Relaxed crystal structures

SmPO4 (P6222), relaxed in r2SCAN:
{"group": "P6_222", "cell": {"a": 7.033, "c": 6.3}, "sites": [["Sm", "3c", 0.5, 0, 0], ["P", "3d", 0.5, 0, 0.5], ["O", "12k", 0.1382, 0.4454, 0.3168]]}

SmVO4 (Ia-3d), relaxed in r2SCAN:
{"group": "Ia-3d", "cell": {"a": 12.569}, "sites": [["Sm", "24c", 0.125, 0, 0.25], ["V", "24d", 0.375, 0, 0.25], ["O", "96h", -0.0375, 0.0636, 0.1668]]}

Sm2ScV3O12 (I41/amd), relaxed in r2SCAN:
{"group": "I4_1/amd", "origin": 2, "cell": {"a": 7.167, "c": 18.705}, "sites": [["Sc", "4a", 0, 0.75, 0.125], ["Sm", "8e", 0, 0.25, 0.205], ["V", "4b", 0, 0.25, 0.375], ["V", "8e", 0, 0.25, 0.0367], ["O", "16h", 0, 0.4318, 0.433], ["O", "16h", 0, 0.4378, 0.0938], ["O", "16h", 0, 0.4279, 0.7739]]}

SmTiTaO6 (Pna21), relaxed in r2SCAN:
{"group": "Pna2_1", "cell": {"a": 10.998, "b": 5.29, "c": 7.447}, "sites": [["Sm", "4a", 0.4557, 0.0431, 0.25], ["Ti", "4a", 0.3585, 0.5363, 0.5072], ["Ta", "4a", 0.355, 0.5389, 0.9929], ["O", "4a", 0.2925, 0.8748, 0.4372], ["O", "4a", 0.2877, 0.8784, 0.0609], ["O", "4a", 0.5283, 0.7369, 0.4594], ["O", "4a", 0.525, 0.7322, 0.0383], ["O", "4a", 0.62, 0.3344, 0.2471], ["O", "4a", 0.3561, 0.4479, 0.2506]]}

Sm2LuV3O12 (I41/a), relaxed in r2SCAN:
{"group": "I4_1/a", "origin": 2, "cell": {"a": 5.053, "c": 33.959}, "sites": [["Lu", "4b", 0, 0.25, 0.625], ["Sm", "8e", 0, 0.25, 0.2924], ["V", "4a", 0, 0.25, 0.125], ["V", "8e", 0, 0.25, 0.4562], ["O", "16f", 0.1513, -0.0012, 0.0991], ["O", "16f", 0.1404, -0.0067, 0.4298], ["O", "16f", 0.1337, 0.0003, 0.7661]]}

SmVO4 (I41/a), relaxed in PBEsol:
{"group": "I4_1/a", "origin": 2, "cell": {"a": 5.071, "c": 11.419}, "sites": [["Sm", "4b", 0, 0.25, 0.625], ["V", "4a", 0, 0.25, 0.125], ["O", "16f", 0.139, -0.0019, 0.2048]]}

Sm2MoSiO8 (I-4), relaxed in r2SCAN:
{"group": "I-4", "cell": {"a": 5.108, "c": 11.26}, "sites": [["Si", "2a", 0, 0, 0], ["Sm", "2b", 0, 0, 0.5], ["Sm", "2c", 0, 0.5, 0.25], ["Mo", "2d", 0, 0.5, 0.75], ["O", "8g", 0.1494, -0.2269, 0.0813], ["O", "8g", -0.1427, 0.7633, 0.6705]]}

Sm2MoSiO8 (P-1), no spin, relaxed in r2SCAN:
{"group": "P-1", "cell": {"a": 7.445, "b": 7.058, "c": 6.517, "alpha": 60.01, "beta": 87.25, "gamma": 87.78}, "sites": [["Si", "2i", 0.1299, 0.7466, 0.2369], ["Mo", "2i", 0.6248, 0.245, 0.2238], ["Sm", "2i", 0.1052, 0.2458, 0.261], ["Sm", "2i", 0.6574, 0.735, 0.2565], ["O", "2i", 0.0853, 0.8663, 0.3957], ["O", "2i", 0.1865, 0.4858, 0.3971], ["O", "2i", 0.3075, 0.8641, 0.0526], ["O", "2i", 0.9449, 0.7617, 0.0995], ["O", "2i", 0.5606, 0.3606, 0.4052], ["O", "2i", 0.6773, 0.9657, 0.4215], ["O", "2i", 0.8229, 0.3986, 0.0947], ["O", "2i", 0.4104, 0.2805, 0.0871]]}

Sm2WSiO8 (I-4), relaxed in r2SCAN:
{"group": "I-4", "cell": {"a": 5.117, "c": 11.24}, "sites": [["Si", "2a", 0, 0, 0], ["Sm", "2b", 0, 0, 0.5], ["Sm", "2c", 0, 0.5, 0.25], ["W", "2d", 0, 0.5, 0.75], ["O", "8g", 0.1523, -0.224, 0.0818], ["O", "8g", -0.1446, 0.764, 0.6697]]}
